Relaxed crystal structures

ZrTiSe4 (P2/m), relaxed in HSE06+D3:
{"group": "P2/m", "cell": {"a": 6.249, "b": 3.611, "c": 5.86, "beta": 89.99}, "sites": [["Zr", "1a", 0, 0, 0], ["Ti", "1e", 0.5, 0.5, 0], ["Se", "2m", 0.3459, 0, 0.2591], ["Se", "2n", 0.1795, 0.5, 0.7316]]}

ZrTiS4 (P2/m), relaxed in HSE06+D3:
{"group": "P2/m", "cell": {"a": 6.055, "b": 3.493, "c": 5.567, "beta": 90.1}, "sites": [["Zr", "1a", 0, 0, 0], ["Ti", "1e", 0.5, 0.5, 0], ["S", "2m", 0.3473, 0, 0.2513], ["S", "2n", 0.1807, 0.5, 0.74]]}

PtTiSe4 (P2/m), relaxed in HSE06+D3:
{"group": "P2/m", "cell": {"a": 6.005, "b": 3.598, "c": 5.687, "beta": 88.48}, "sites": [["Pt", "1a", 0, 0, 0], ["Ti", "1e", 0.5, 0.5, 0], ["Se", "2m", 0.3297, 0, 0.2645], ["Se", "2n", 0.1629, 0.5, 0.746]]}

Be2TiSe4 (I-42m), relaxed in HSE06+D3:
{"group": "I-42m", "cell": {"a": 5.323, "c": 10.47}, "sites": [["Ti", "2a", 0, 0, 0], ["Be", "4c", 0, 0.5, 0], ["Se", "8i", 0.258, 0.258, 0.1233]]}

Ag2TiSe3 (Cmm2), relaxed in HSE06+D3:
{"group": "Cmm2", "cell": {"a": 12.845, "b": 5.024, "c": 3.775}, "sites": [["Ti", "2a", 0, 0, 0], ["Se", "2b", 0, 0.5, 0.213], ["Se", "4d", 0.1381, 0, 0.5596], ["Ag", "4d", 0.3393, 0, -0.2]]}

Ag2TiSe3 (Fmm2), relaxed in HSE06+D3:
{"group": "Fmm2", "cell": {"a": 12.924, "b": 4.235, "c": 11.556}, "sites": [["Ti", "4a", 0, 0, 0], ["Se", "4a", 0, 0, 0.6192], ["Se", "8d", 0.1326, 0, 0.8633], ["Ag", "8d", 0.3297, 0, -0.0122]]}

ZrSe4 (Cmmm), relaxed in HSE06+D3:
{"group": "Cmmm", "cell": {"a": 4.861, "b": 8.759, "c": 5.07}, "sites": [["Zr", "2a", 0, 0, 0], ["Se", "4i", 0, 0.3521, 0], ["Se", "4j", 0, 0.1341, 0.5]]}

Zn2TiSe4 (I-42m), relaxed in HSE06+D3:
{"group": "I-42m", "cell": {"a": 5.751, "c": 10.266}, "sites": [["Ti", "2a", 0, 0, 0], ["Zn", "4c", 0, 0.5, 0], ["Se", "8i", 0.2374, 0.2374, 0.1352]]}

TiSeS (P3m1), relaxed in HSE06+D3:
{"group": "P3m1", "cell": {"a": 3.415, "c": 5.665}, "sites": [["Ti", "1a", 0, 0, 0], ["S", "1b", "1/3", "2/3", 0.2372], ["Se", "1c", "2/3", "1/3", 0.7215]]}
